Relaxed structures from a DFT study of an O vacancy near the interface of amorphous HfO2 on amorphous InGa3Zn2O8

They can include metastable forms and reference structures, such as a clean host or a free molecule. Learned potentials proposed many of the starting structures, and made any amorphous part.

A reaction's end (Ga30H2Hf40In10O159Zn20, charge +2), relaxed in r2SCAN:
261
Lattice="11 0 0 0 11 0 0 0 25.96" pbc="T T T"
Ga 0.863 4.844 0.181
O 0.595 1.309 0.36
Ga 1.81 9.332 0.53
O 4.504 5.725 0.736
O 4.301 10.959 0.669
O 0.514 8.049 0.847
Zn 4.758 1.869 0.935
O 3.442 8.431 0.923
O 10.267 5.82 0.96
In 9.721 2.412 1.063
O 7.682 9.939 1.322
Zn 7.267 0.818 1.718
O 1.818 5.495 1.686
O 7.169 5.82 1.68
Zn 7.064 7.931 1.745
In 9.78 9.791 1.79
O 1.042 10.348 1.918
Zn 5.683 4.545 2.004
Ga 1.393 1.269 2.089
O 3.143 2.008 2.139
O 6.191 2.586 2.129
Ga 4.518 9.733 2.09
Ga 0.497 6.751 2.286
O 9.005 7.755 2.303
O 0.589 3.005 2.379
In 3.466 6.743 2.437
O 9.322 0.835 2.461
Ga 8.886 5.594 2.482
O 8.923 3.704 2.558
Zn 2.59 3.819 2.667
O 5.26 8.032 2.861
O 5.78 0.02 3.015
O 1.698 7.815 3.203
O 4.24 4.83 3.353
O 3.351 10.139 3.469
Zn 4.046 0.998 3.626
Zn 7.518 2.9 3.551
O 10.552 5.777 3.579
Ga 1.508 9.639 3.688
Ga 0.129 4.034 3.869
O 1.164 0.712 4.038
O 10.309 9.588 3.964
O 8.103 6.04 4.244
In 9.035 7.921 4.435
In 10.071 0.737 4.462
Ga 6.728 10.585 4.502
O 1.86 4.298 4.558
Ga 5.478 7.745 4.708
O 3.547 6.872 4.814
O 7.084 8.82 4.786
O 8.04 0.846 5.005
O 10.238 2.887 5.018
O 6.608 3.5 5.091
Ga 3.49 4.992 5.097
O 3.646 1.975 5.209
Ga 7.252 5.13 5.541
O 1.679 9.372 5.585
O 5.869 6.295 5.799
O 5.845 0.252 6.001
In 1.929 1.057 5.968
Zn 5.181 2.576 6.034
Ga 2.779 8.007 6.033
O 4.587 8.638 6.329
O 9.861 7.735 6.355
O 10.752 0.212 6.523
Zn 0.029 9.24 6.605
Ga 7.526 1.034 6.811
Ga 10.522 3.154 6.79
O 3.615 4.663 6.954
O 8.253 5.019 7.122
Ga 4.74 10.312 7.097
O 10.984 4.891 7.227
O 1.115 2.413 7.337
Ga 9.698 6.179 7.256
Zn 5.565 7.198 7.433
O 3.058 10.976 7.414
Zn 1.816 5.275 7.511
O 9.135 2.193 7.625
O 6.355 2.287 7.561
O 2.01 7.299 7.557
O 8.292 10.664 7.888
Ga 9.977 0.474 8.241
O 7.223 7.617 8.402
In 7.726 3.575 8.643
O 5.695 10.359 8.646
O 0.362 9.857 8.671
Ga 4.217 4.655 8.885
O 4.469 6.654 8.925
Ga 7.334 9.399 8.902
Ga 2.2 10.333 8.908
Zn 1.833 2.594 9.039
H 8.845 7.271 8.997
O 9.7 6.769 9.071
Zn 5.462 1.481 9.175
O 3.841 2.832 9.173
Ga 2.661 7.299 9.36
O 6.077 4.673 9.501
O 2.392 5.374 9.568
O 3.343 9.084 9.623
O 2.018 0.76 9.994
O 9.904 0.836 10.089
O 7.148 2.054 10.08
In 6.254 6.699 10.159
Ga 10.768 8.947 10.203
O 8.933 9.085 10.241
O 8.852 4.079 10.438
O 1.144 7.742 10.539
O 6.422 8.876 10.585
Ga 9.465 5.795 10.7
Ga 4.761 9.837 10.708
O 4.862 0.653 10.813
O 1.115 3.091 10.758
Ga 8.317 1.024 11.038
Zn 0.582 0.643 11.213
H 8.153 6.562 11.197
In 3.388 1.99 11.251
Ga 1.814 4.778 11.375
Zn 7.177 3.484 11.541
O 10.939 5.328 11.644
O 3.543 4.034 11.661
Ga 7.891 9.049 11.794
O 5.157 6.657 11.88
O 0.242 9.715 11.902
In 10.259 3.186 12.087
O 7.66 10.795 12.26
O 4.462 9.307 12.421
O 8.343 2.169 12.519
Ga 1.167 8.033 12.487
Ga 4.702 5.065 12.554
O 2.114 6.341 12.77
O 2.785 0.943 12.934
O 10.959 1.349 12.88
O 6.211 4.124 12.976
Zn 5.694 8.029 13.222
O 7.641 7.96 13.17
O 1.276 3.768 13.309
O 10.578 7.445 13.343
Zn 10.449 10.464 13.514
Zn 3.451 10.232 13.666
O 9.691 4.275 13.815
Hf 0.254 5.57 13.869
Hf 1.584 1.997 14.133
O 2.098 8.627 14.07
Hf 7.418 0.898 14.156
O 4.289 5.28 14.38
Zn 8.959 7.476 14.549
O 5.729 2.074 14.744
Hf 3.186 6.975 14.74
O 8.95 10.728 14.72
O 4.945 7.971 14.983
Hf 5.739 4.068 15.077
O 0.586 10.866 15.077
O 6.151 10.65 15.269
O 8.48 2.191 15.361
O 1.658 5.719 15.356
O 3.041 2.484 15.503
O 3.325 10.591 15.55
O 7.328 5.121 15.598
O 10.081 6.009 15.609
O 0.399 2.265 15.756
Hf 9.142 4.149 15.834
Hf 9.963 0.896 16.123
Hf 4.601 1.019 16.143
O 7.975 8.008 16.096
Hf 1.568 9.496 16.19
Hf 6.169 8.913 16.462
O 2.718 7.709 16.615
O 0.009 8.146 16.702
O 5.4 3.982 17.044
O 10.958 4.171 17.064
Hf 0.702 6.248 17.102
Hf 1.833 3.034 17.173
O 10.14 10.419 17.496
O 5.956 1.233 17.621
O 5.492 7.221 17.56
O 8.43 4.296 17.723
Hf 9.144 8.533 17.74
Hf 6.84 5.651 17.832
O 3.5 1.9 17.893
O 9.523 1.864 17.889
O 7.498 9.726 17.925
O 4.939 9.753 17.942
O 2.148 10.13 17.916
O 2.194 4.868 18.014
Hf 3.691 8.107 18.462
O 1.047 1.821 18.562
O 8.248 6.882 18.651
Hf 5.278 2.866 18.817
Hf 10.056 3.678 18.912
O 10.753 5.799 18.911
O 1.658 7.539 18.984
Hf 6.41 10.969 19.243
Hf 10.063 0.442 19.266
Hf 2.674 0.533 19.336
O 6.072 4.791 19.439
O 10.139 8.477 19.542
O 3.842 6.485 19.69
O 6.92 2.116 19.8
Hf 1.783 5.649 19.937
O 4.629 0.959 20.001
O 3.25 9.445 20.103
O 8.361 10.835 20.139
O 0.769 10.823 20.19
O 0.728 3.927 20.322
O 8.846 4.559 20.26
O 4.176 3.462 20.432
Hf 9.467 6.529 20.446
O 9.852 2.114 20.461
Hf 0.967 8.802 20.523
O 6.137 9.765 20.942
O 2.361 1.63 21.14
Hf 4.742 5.337 21.193
Hf 7.623 3.27 21.289
O 0.41 6.814 21.269
O 8.047 7.701 21.309
Hf 0.553 2.311 21.533
O 2.658 5.607 21.757
Hf 8.101 9.643 21.816
Hf 4.367 9.055 21.87
O 10.268 9.48 21.939
Hf 4.211 2.022 22.002
O 6.64 4.908 21.992
O 5.296 7.192 22.026
O 2.278 8.453 22.158
O 6.229 2.148 22.5
O 9.146 5.732 22.471
O 4.218 10.973 22.524
O 8.71 2.816 22.936
O 4.237 3.976 22.898
Hf 7.241 6.686 22.941
O 0.48 3.489 23.132
Hf 1.624 6.776 23.082
O 0.43 0.94 23.223
O 7.199 8.714 23.492
O 8.667 10.773 23.501
Hf 10.661 10.161 23.746
Hf 9.657 4.386 23.869
O 3.172 1.724 24.035
O 0.321 8.21 23.981
O 4.269 8.924 24.015
Hf 7.111 2.194 24.394
O 3.089 6.352 24.414
O 0.307 5.795 24.521
O 5.782 5.957 24.461
Hf 3.924 10.864 24.554
O 6.063 0.315 24.684
Hf 1.263 2.179 24.66
O 8.469 6.58 24.736
Hf 4.128 4.472 24.78
O 1.923 10.292 24.951
O 8.041 3.914 25.065
Hf 7.487 9.959 25.148
Hf 4.626 7.449 25.338
O 5.429 3.009 25.4
Hf 10.182 7.354 25.401
O 10.672 3.493 25.524
O 2.325 3.814 25.489
O 9.596 9.414 25.515
Zn 7.193 5.468 25.778
O 8.193 1.265 25.893
O 6.27 8.387 25.957

A reaction's end (Ga30H2Hf40In10O159Zn20, charge +2), relaxed in r2SCAN:
261
Lattice="11 0 0 0 11 0 0 0 25.96" pbc="T T T"
Ga 0.848 4.865 0.17
O 0.599 1.351 0.39
Ga 1.79 9.362 0.539
O 4.483 5.744 0.745
O 4.293 10.985 0.673
Zn 4.744 1.896 0.95
O 0.488 8.081 0.852
O 3.421 8.454 0.924
O 10.247 5.847 0.954
In 9.728 2.435 1.088
O 7.676 9.97 1.308
Zn 7.257 0.84 1.72
O 1.793 5.511 1.683
O 7.152 5.832 1.672
Zn 7.051 7.959 1.747
In 9.765 9.811 1.808
O 1.024 10.372 1.931
Zn 5.656 4.571 2.016
Ga 1.383 1.289 2.122
O 6.181 2.612 2.148
Ga 4.497 9.753 2.094
O 3.129 2.038 2.155
Ga 0.48 6.775 2.281
O 8.977 7.786 2.321
O 0.575 3.026 2.44
In 3.445 6.757 2.444
O 9.32 0.861 2.49
Ga 8.865 5.632 2.483
O 8.937 3.738 2.584
Zn 2.546 3.842 2.708
O 5.244 8.048 2.852
O 5.768 0.032 3.025
O 1.686 7.83 3.205
O 4.204 4.837 3.378
O 3.325 10.161 3.47
Zn 4.032 1.013 3.628
Zn 7.522 2.921 3.554
O 10.525 5.832 3.584
Ga 1.478 9.649 3.703
Ga 0.077 4.079 3.91
O 10.317 9.599 3.978
O 1.149 0.736 4.062
O 8.069 6.073 4.234
In 10.069 0.775 4.505
In 9.054 7.921 4.47
Ga 6.711 10.588 4.517
O 1.803 4.382 4.609
Ga 5.476 7.746 4.693
O 3.545 6.9 4.821
O 7.073 8.824 4.787
O 8.026 0.858 4.994
O 10.218 2.987 5.129
O 6.673 3.506 5.136
Ga 3.454 5.023 5.13
O 3.636 2.005 5.204
Ga 7.293 5.154 5.566
O 1.674 9.386 5.606
O 5.861 6.285 5.783
O 5.829 0.266 6.019
In 1.94 1.045 5.989
Zn 5.219 2.538 5.977
Ga 2.783 8.027 6.053
O 4.588 8.663 6.327
O 10.767 0.209 6.543
O 9.739 7.832 6.457
Zn 0.038 9.23 6.655
Ga 7.544 1.055 6.807
Ga 10.526 3.213 6.918
O 3.511 4.725 6.994
Ga 4.747 10.317 7.144
O 8.232 5.134 7.195
O 1.133 2.404 7.32
Zn 5.556 7.22 7.39
O 3.068 0.002 7.479
O 9.095 2.179 7.606
O 6.341 2.29 7.558
Zn 1.695 5.34 7.572
O 2.022 7.322 7.583
Ga 9.013 6.748 7.735
O 8.3 10.643 7.822
O 10.887 4.762 7.897
Ga 9.961 0.448 8.233
O 7.331 7.566 8.286
In 7.725 3.594 8.62
O 0.358 9.79 8.717
O 5.76 10.256 8.658
Ga 4.172 4.661 8.857
O 4.511 6.713 8.888
Ga 7.429 9.359 8.882
Zn 1.835 2.59 9.042
Ga 2.164 10.356 8.966
Zn 5.465 1.542 9.154
O 3.816 2.827 9.204
O 10.029 6.837 9.282
Ga 2.735 7.337 9.376
O 6.034 4.669 9.47
O 2.484 5.423 9.639
O 3.384 9.135 9.593
Ga 10.535 5.049 9.827
O 9.857 0.889 10.043
Ga 10.683 8.514 10.029
O 1.95 0.814 10.068
O 7.129 2.122 10.092
In 6.223 6.647 10.143
O 8.916 9.181 10.17
O 8.938 4.152 10.302
O 0.747 3.465 10.385
O 6.464 8.733 10.537
O 1.318 7.779 10.589
Ga 4.845 9.792 10.635
O 4.92 0.613 10.735
Ga 8.283 1.034 11.005
Zn 0.426 0.362 11.131
H 8.219 6.042 11.11
In 3.466 1.886 11.281
Zn 7.278 3.554 11.521
Ga 1.847 4.797 11.455
O 0.029 5.437 11.632
O 3.504 3.924 11.705
H 7.965 6.46 11.705
Ga 7.933 9.06 11.745
O 5.114 6.599 11.865
O 0.071 9.556 11.87
In 10.254 3.18 12.082
O 7.605 10.792 12.212
O 4.593 9.331 12.382
O 8.358 2.169 12.491
Ga 4.687 4.999 12.548
Ga 1.169 8.027 12.489
O 10.979 1.285 12.764
O 2.178 6.322 12.833
O 6.245 4.127 12.94
O 2.84 0.884 12.959
O 7.7 7.9 13.08
O 1.254 3.667 13.18
Zn 5.732 7.976 13.181
O 10.657 7.447 13.48
Zn 10.441 10.395 13.497
Zn 3.538 10.161 13.662
O 9.694 4.261 13.803
Hf 0.258 5.547 13.836
O 2.145 8.627 14.046
Hf 7.388 0.873 14.129
Hf 1.534 1.893 14.091
O 4.32 5.23 14.384
Zn 8.978 7.443 14.543
O 5.696 2.058 14.701
Hf 3.196 6.924 14.725
O 8.946 10.722 14.68
O 4.962 7.94 14.936
O 0.61 10.903 15.044
Hf 5.808 4.053 15.053
O 6.15 10.635 15.246
O 8.424 2.17 15.343
O 1.665 5.647 15.346
O 2.962 2.41 15.48
O 3.354 10.545 15.543
O 7.382 5.107 15.586
O 10.101 5.962 15.617
O 0.284 2.333 15.658
Hf 9.196 4.096 15.839
Hf 9.937 0.894 16.092
Hf 4.578 1.019 16.119
O 7.977 8.002 16.06
Hf 1.577 9.482 16.157
Hf 6.164 8.892 16.44
O 2.706 7.684 16.593
O 0.014 8.134 16.678
O 5.423 3.963 17.011
Hf 1.809 3.03 17.131
O 10.971 4.154 17.096
Hf 0.709 6.233 17.082
O 5.493 7.199 17.527
O 10.147 10.41 17.455
O 5.94 1.22 17.594
O 8.444 4.284 17.716
Hf 9.148 8.522 17.713
Hf 6.853 5.634 17.809
O 3.495 1.912 17.87
O 9.509 1.857 17.861
O 4.948 9.724 17.939
O 7.501 9.717 17.891
O 2.16 10.109 17.885
O 2.203 4.849 18.005
Hf 3.686 8.094 18.444
O 1.038 1.782 18.492
O 8.251 6.876 18.632
Hf 5.271 2.858 18.797
Hf 10.051 3.668 18.92
O 10.757 5.795 18.907
O 1.657 7.531 18.974
Hf 10.063 0.427 19.231
Hf 6.403 10.957 19.215
Hf 2.67 0.526 19.306
O 6.082 4.777 19.42
O 10.136 8.48 19.519
O 3.842 6.473 19.668
O 6.91 2.111 19.783
Hf 1.777 5.637 19.921
O 4.62 0.955 19.976
O 3.245 9.439 20.088
O 8.356 10.827 20.107
O 0.769 10.814 20.16
O 0.733 3.907 20.31
O 8.851 4.558 20.272
O 9.868 2.092 20.434
O 4.181 3.462 20.424
Hf 9.46 6.536 20.438
Hf 0.967 8.798 20.506
O 6.127 9.773 20.922
O 2.353 1.624 21.113
Hf 4.731 5.343 21.182
Hf 7.587 3.282 21.275
O 0.399 6.817 21.262
O 8.041 7.71 21.299
Hf 0.549 2.295 21.531
O 2.65 5.617 21.743
Hf 8.088 9.655 21.798
Hf 4.359 9.067 21.863
O 10.258 9.489 21.924
Hf 4.199 2.027 21.992
O 6.626 4.926 21.983
O 5.279 7.202 22.012
O 2.27 8.462 22.148
O 6.214 2.162 22.496
O 9.131 5.754 22.484
O 4.218 10.984 22.522
O 8.703 2.817 22.904
O 4.222 3.984 22.891
Hf 7.224 6.706 22.939
O 0.481 3.486 23.125
Hf 1.614 6.787 23.072
O 0.422 0.946 23.227
O 7.157 8.74 23.466
O 8.652 10.781 23.489
Hf 10.644 10.168 23.733
Hf 9.661 4.377 23.837
O 3.162 1.736 24.026
O 0.322 8.226 23.978
O 4.249 8.937 24.016
Hf 7.102 2.217 24.393
O 3.074 6.364 24.411
O 0.288 5.808 24.509
O 5.76 5.975 24.46
Hf 3.92 10.879 24.557
O 6.063 0.333 24.69
Hf 1.26 2.184 24.669
O 8.429 6.668 24.744
Hf 4.119 4.486 24.772
O 8.02 3.962 25.009
O 1.915 10.328 24.963
Hf 7.476 9.961 25.135
Hf 4.604 7.466 25.345
O 5.419 3.026 25.404
Hf 10.169 7.373 25.393
O 10.654 3.51 25.524
O 2.311 3.832 25.478
O 9.586 9.437 25.505
Zn 7.19 5.502 25.769
O 8.19 1.325 25.906
O 6.25 8.408 25.956

A reaction's end (Ga30H2Hf40In10O159Zn20, charge +2), relaxed in r2SCAN:
261
Lattice="11 0 0 0 11 0 0 0 25.96" pbc="T T T"
O 6.275 8.402 0.03
Ga 0.888 4.838 0.185
O 0.627 1.297 0.368
Ga 1.836 9.347 0.558
O 4.297 10.974 0.662
O 4.543 5.728 0.777
O 0.472 8.125 0.874
O 3.463 8.438 0.925
Zn 4.829 1.866 0.959
O 10.317 5.832 0.964
In 9.772 2.414 1.082
O 7.766 9.926 1.311
Zn 7.341 0.823 1.689
O 1.856 5.503 1.682
O 7.204 5.81 1.736
Zn 7.119 7.942 1.752
In 9.85 9.786 1.784
O 1.126 10.373 1.967
Ga 1.446 1.262 2.099
O 3.195 1.997 2.142
Zn 5.703 4.539 2.079
Ga 4.509 9.74 2.072
O 6.272 2.606 2.174
O 0.651 3.013 2.343
Ga 0.556 6.783 2.278
O 9.047 7.73 2.332
O 9.376 0.844 2.474
Ga 8.944 5.644 2.519
In 3.505 6.721 2.503
O 9.052 3.742 2.627
Zn 2.604 3.803 2.613
O 5.832 0.017 2.905
O 5.25 8.05 2.878
O 1.781 7.879 3.121
O 4.181 4.784 3.382
O 3.426 10.175 3.521
Zn 4.177 1.026 3.609
Zn 7.631 2.873 3.617
O 10.683 5.789 3.595
Ga 0.064 3.993 3.817
Ga 1.588 9.673 3.752
O 10.345 9.618 3.934
O 1.205 0.768 4.09
O 8.26 6.069 4.317
Ga 6.808 10.659 4.39
In 10.102 0.713 4.514
In 9.137 7.959 4.473
O 1.839 3.89 4.69
Ga 5.571 7.95 4.692
O 7.192 8.91 4.694
O 8.023 0.991 4.919
O 3.278 6.674 4.893
O 10.224 2.875 5.026
O 6.749 3.591 5.137
Ga 3.371 4.875 5.148
O 3.919 2.019 5.178
Ga 7.264 5.256 5.558
O 1.576 9.21 5.578
O 5.869 6.439 5.66
In 2 1.759 5.764
O 5.874 0.188 5.886
Zn 5.177 3.027 6.137
Ga 2.673 7.885 6.064
O 4.488 8.677 6.202
O 9.733 7.889 6.47
O 10.548 0.212 6.581
Ga 7.38 1.123 6.707
Zn 0.025 9.318 6.7
Ga 10.391 3.29 6.786
Ga 4.503 10.466 6.818
O 4.02 4.489 6.873
O 2.856 0.151 7.201
O 10.678 5.058 7.169
O 7.998 5.244 7.299
Zn 5.466 7.193 7.33
O 0.984 2.57 7.357
Ga 9.408 6.433 7.48
O 6.277 2.322 7.567
O 9.024 2.301 7.601
O 2.001 7.35 7.705
O 8.074 10.79 7.904
Ga 9.779 0.572 8.204
Zn 1.096 5.668 8.197
O 7.137 7.74 8.294
O 5.381 10.503 8.447
Ga 6.926 9.539 8.626
In 7.629 3.607 8.654
O 0.412 9.752 8.684
Ga 4.162 4.63 8.809
Ga 2.182 10.418 8.755
O 4.48 6.667 8.874
Zn 1.756 2.602 9.04
Zn 5.363 1.506 9.142
O 3.755 2.828 9.178
O 10.192 6.809 9.184
Ga 2.811 7.385 9.429
O 5.987 4.665 9.551
O 2.397 5.388 9.605
O 3.34 9.202 9.578
H 8.685 8.212 9.672
O 1.96 0.768 9.953
O 9.817 0.794 10.043
O 7.076 2.088 10.09
In 6.276 6.707 10.075
Ga 10.922 8.646 10.084
O 9.028 8.904 10.265
O 8.867 4.082 10.409
O 6.399 9.032 10.435
Ga 9.552 5.777 10.606
O 1.386 7.69 10.67
Ga 4.678 9.909 10.729
O 4.845 0.705 10.834
O 1.101 3.131 10.769
H 8.117 6.539 10.92
Ga 8.259 1.06 11.012
Zn 0.498 0.468 11.12
In 3.307 1.994 11.247
Zn 7.183 3.516 11.535
Ga 1.823 4.778 11.459
O 3.542 4.027 11.708
O 10.932 5.333 11.706
Ga 7.791 9.068 11.737
O 5.13 6.684 11.787
O 0.174 9.596 11.846
In 10.274 3.163 12.104
O 7.698 10.79 12.233
O 4.5 9.313 12.425
O 8.333 2.175 12.512
Ga 4.737 5.085 12.518
Ga 1.178 8.024 12.559
O 10.97 1.279 12.795
O 2.794 0.905 12.939
O 2.114 6.303 12.864
O 6.267 4.202 12.976
O 7.626 7.91 13.068
Zn 5.68 7.975 13.207
O 1.257 3.712 13.327
O 10.6 7.422 13.428
Zn 10.439 10.423 13.473
Zn 3.488 10.214 13.695
O 9.695 4.23 13.853
Hf 0.254 5.529 13.923
Hf 1.551 1.914 14.129
O 2.126 8.62 14.101
Hf 7.414 0.892 14.15
O 4.33 5.287 14.361
Zn 8.949 7.482 14.512
O 5.723 2.082 14.717
O 8.952 10.711 14.694
Hf 3.189 6.934 14.769
O 4.952 7.958 14.969
O 0.599 10.863 15.048
Hf 5.777 4.075 15.064
O 6.151 10.647 15.256
O 8.454 2.159 15.374
O 1.679 5.66 15.405
O 3 2.433 15.501
O 7.364 5.105 15.627
O 3.339 10.576 15.573
O 0.343 2.267 15.736
O 10.097 5.964 15.655
Hf 9.171 4.102 15.871
Hf 9.953 0.866 16.115
Hf 4.599 1.03 16.132
O 7.989 8.009 16.058
Hf 1.566 9.483 16.198
Hf 6.174 8.902 16.453
O 2.725 7.697 16.63
O 0.025 8.119 16.704
O 5.407 3.964 17.031
O 10.973 4.14 17.107
Hf 0.714 6.224 17.132
Hf 1.826 3.014 17.168
O 5.511 7.201 17.546
O 10.181 10.389 17.479
O 5.957 1.218 17.61
Hf 9.158 8.506 17.728
O 8.44 4.264 17.756
Hf 6.856 5.628 17.832
O 9.526 1.834 17.886
O 3.508 1.894 17.893
O 7.521 9.715 17.9
O 2.162 10.102 17.924
O 2.211 4.835 18.037
O 4.964 9.723 17.956
Hf 3.706 8.087 18.47
O 1.055 1.782 18.55
O 8.267 6.863 18.641
Hf 5.286 2.849 18.816
Hf 10.065 3.65 18.941
O 10.767 5.772 18.937
O 1.672 7.509 18.995
Hf 6.423 10.951 19.232
Hf 10.084 0.413 19.254
Hf 2.692 0.512 19.335
O 6.092 4.767 19.443
O 10.154 8.46 19.534
O 3.863 6.466 19.696
O 6.931 2.099 19.796
O 4.646 0.942 19.994
Hf 1.799 5.619 19.952
O 3.267 9.427 20.108
O 8.376 10.81 20.125
O 0.786 10.804 20.198
O 0.748 3.894 20.336
O 8.873 4.545 20.301
O 4.199 3.445 20.446
O 9.875 2.079 20.458
Hf 9.482 6.519 20.465
Hf 0.985 8.782 20.527
O 6.151 9.748 20.929
O 2.384 1.605 21.138
Hf 4.762 5.324 21.202
Hf 7.617 3.256 21.291
O 0.425 6.797 21.284
O 8.053 7.682 21.315
Hf 0.573 2.269 21.537
O 2.68 5.59 21.768
Hf 8.111 9.628 21.807
Hf 4.389 9.041 21.879
O 10.281 9.451 21.935
Hf 4.228 2.008 22.013
O 6.657 4.901 22.003
O 5.308 7.176 22.038
O 2.3 8.439 22.16
O 6.245 2.138 22.51
O 9.161 5.747 22.517
O 4.254 10.96 22.529
O 8.729 2.797 22.924
O 4.26 3.966 22.917
Hf 7.251 6.679 22.968
O 0.51 3.46 23.13
Hf 1.652 6.766 23.093
O 0.452 0.922 23.231
O 7.185 8.716 23.483
O 8.679 10.76 23.484
Hf 10.678 10.142 23.739
Hf 9.696 4.351 23.851
O 3.196 1.712 24.029
O 0.359 8.2 23.987
O 4.288 8.91 24.027
Hf 7.136 2.197 24.4
O 3.109 6.34 24.439
O 0.325 5.782 24.519
O 5.803 5.95 24.49
Hf 3.945 10.851 24.562
O 6.1 0.315 24.712
Hf 1.293 2.16 24.668
Hf 4.16 4.467 24.797
O 8.449 6.656 24.786
O 8.06 3.942 25.036
O 1.947 10.288 24.962
Hf 7.515 9.936 25.139
O 5.465 3.006 25.418
Hf 10.203 7.346 25.398
Hf 4.639 7.444 25.369
O 10.696 3.486 25.525
O 2.352 3.801 25.501
O 9.619 9.417 25.483
Zn 7.224 5.472 25.821
O 8.243 1.299 25.896
